Monoclinic Cs2KNa3H4F2 from first principles

Cs2KNa3H4F2 was built from CsNa2H2F (Immm; itself a constructed crystal) by replacing 25% of the Na by K in an ordered pattern.

Structure relaxed by r2SCAN in our DFT code. Also run on that structure: the hybrid HSE06 (our DFT code) and mTASK (VASP). Relaxed separately: PBEsol (our DFT code).

Computing times, on virtual CPUs of a shared AMD EPYC server
Method | k-points | One run
r2SCAN (our DFT code) | 4×5×5 | 81 s on 1 CPU
PBEsol (our DFT code) | 4×5×5 | 48 s on 1 CPU
mTASK (VASP) | 4×5×5 | not given
M06-2X (VASP) | 2×3×3 | not given
HSE06 (our DFT code) | 2×3×3 | 54 s on 1 CPU
One run is the wall time to compute the 12-atom cell from scratch, at fixed geometry with those k-points, plus any analysis of its bands, orbitals and charges, which differs between methods.

mTASK is a more strongly nonlocal form of the meta-GGA TASK, made for the gaps of low-dimensional materials.

The crystal is monoclinic (C2). Its primitive cell in fractional coordinates:
a, b, c = 6.288, 6.281, 6.98 Å; α, β, γ = 116.74°, 85.77°, 99.43°
H 0.236 0.4449 0.4039
H 0.764 0.959 0.4039
H 0.2379 0.0459 0.5636
H 0.7621 0.5177 0.5636
F 0.5 0.0181 0.0362
F 0 0.4963 0.9926
K 0.5 0.821 0.6421
Na 0 0.3105 0.6209
Na 0 0.6804 0.3608
Na 0.5 0.1921 0.3841
Cs 0 0.0066 0.0133
Cs 0.5 0.5075 0.0151

Cs has 4 F at 3.14 to 3.15 and 2 H at 3.12 to 3.22 Å; K has 1 F at 2.46 and 4 H at 2.57 to 2.59 Å; Na has 1 F at 2.17 to 2.32 and 4 H at 2.30 to 2.43 Å.

At 0 K, r2SCAN finds no imaginary vibration at the zone centre.

Property | Method and value
Band gap (eV) | r2SCAN gives 3.36, HSE06 gives 3.94, PBEsol gives 2.88, mTASK gives 7.23
Formation energy (eV/atom) | r2SCAN gives −1.117, PBEsol gives −1.002
Volume per atom (Å³) | r2SCAN gives 20.24, PBEsol gives 19.82
Mean static permittivity | r2SCAN gives 9.9, PBEsol gives 12.3
Bulk modulus (GPa) | PBEsol gives 20
Harmonic-mean electron mass (m_e) | r2SCAN gives 0.648, PBEsol gives 0.687
Harmonic-mean hole mass (m_e) | r2SCAN gives 1.75, PBEsol gives 1.61

In r2SCAN the gap is indirect; the valence edge is mainly H s.